Relaxed surfaces of LiLaW2O8 (P-1)

Miller indices refer to the conventional cell with roughly a = 7.3 Å, b = 7.5 Å, c = 7.6 Å, alpha = 113.7°, beta = 115.7°, gamma = 91.3°. A slab's termination, or an adsorbate's site, needn't be the most stable one. Unless it was free, the lattice is the bulk crystal's, which may come from another functional.

A (100) slab with H added as an adsorbate (HLa4Li4O32W8, net moment 1 μB), relaxed in r2SCAN with the first 15 atoms held:
49
Lattice="7.4012 0 0 -3.114 6.9311 0 0 0 27.6656" pbc="T T F"
O 5.459 0.641 6.676
O 0.962 5.23 7.229
O 3.739 5.08 7.275
O -0.918 3.352 7.494
La 4.254 2.619 7.652
W 2.495 6.265 7.865
O 1.801 2.674 7.978
Li -2.248 6.011 8.317
W 0.527 3.821 8.425
O 4.05 0.524 8.82
O 6.761 0.085 9.086
O -0.852 5.384 9.383
O 1.742 5.11 9.53
O 4.654 3.39 9.827
O -0.032 3.091 10.104
W 0.344 6.654 10.384
O 2.186 0.855 10.811
Li 2.922 4.434 10.914
W -1.598 4.193 11.025
La -0.233 0.97 11.403
O 4.863 0.122 11.466
O 4.628 5.464 11.454
O -0.078 5.274 11.732
O 5.862 3.009 12.357
O 2.489 3.982 12.792
O 1.022 1.702 13.436
La 1.15 6.032 13.733
O 3.434 6.922 13.719
O 3.718 1.454 13.755
W 2.572 2.814 14.13
Li 5.379 2.52 14.285
O -1.266 6.085 14.356
W 0.614 0.338 14.748
O 1.13 3.927 15.114
O 3.867 3.533 15.289
O 1.785 1.591 15.79
O -0.786 1.851 15.806
O 1.488 6.753 16.157
O 4.248 6.437 16.323
W 0.505 3.163 16.72
Li 3.2 1.006 16.819
O -0.773 4.277 17.216
W 5.817 0.571 17.257
La 4.139 4.283 17.43
O 1.963 3.47 17.751
O 4.665 1.848 17.855
O 0.046 1.696 18.092
O 2.955 6.296 18.529
H 0.471 1.603 18.946

A (100) slab with H added as an adsorbate (HLa4Li4O32W8, net moment 1 μB), relaxed in r2SCAN with the first 15 atoms held:
49
Lattice="7.4012 0 0 -3.114 6.9311 0 0 0 27.6656" pbc="T T F"
O 5.459 0.641 6.676
O 0.962 5.23 7.229
O 3.739 5.08 7.275
O -0.918 3.352 7.494
La 4.254 2.619 7.652
W 2.495 6.265 7.865
O 1.801 2.674 7.978
Li -2.248 6.011 8.317
W 0.527 3.821 8.425
O 4.05 0.524 8.82
O 6.761 0.085 9.086
O -0.852 5.384 9.383
O 1.742 5.11 9.53
O 4.654 3.39 9.827
O -0.032 3.091 10.104
W 0.349 6.654 10.392
O 2.191 0.86 10.808
Li 2.917 4.44 10.927
W -1.6 4.197 11.019
La -0.228 0.968 11.376
O 4.857 0.125 11.479
O 4.616 5.449 11.483
O -0.083 5.276 11.733
O 5.853 2.997 12.339
O 2.486 4.006 12.815
O 0.987 1.726 13.436
O 3.649 1.509 13.7
O 3.445 6.898 13.68
La 1.138 6.051 13.782
Li 5.337 2.524 14.226
W 2.503 2.835 14.152
O -1.3 6.094 14.34
W 0.578 0.335 14.75
O 1.139 3.943 15.129
O 3.806 3.521 15.313
O 6.531 1.904 15.66
O 1.733 1.587 15.791
O 1.552 6.903 16.091
O 4.232 6.474 16.32
W 0.296 3.093 16.712
Li 3.202 1.035 16.777
O -0.859 4.338 17.186
W 5.809 0.671 17.35
La 4.109 4.353 17.406
O 4.573 1.873 17.94
O 1.911 3.402 17.885
O -0.046 1.681 17.977
O 2.84 6.253 18.493
H 1.761 2.891 18.692
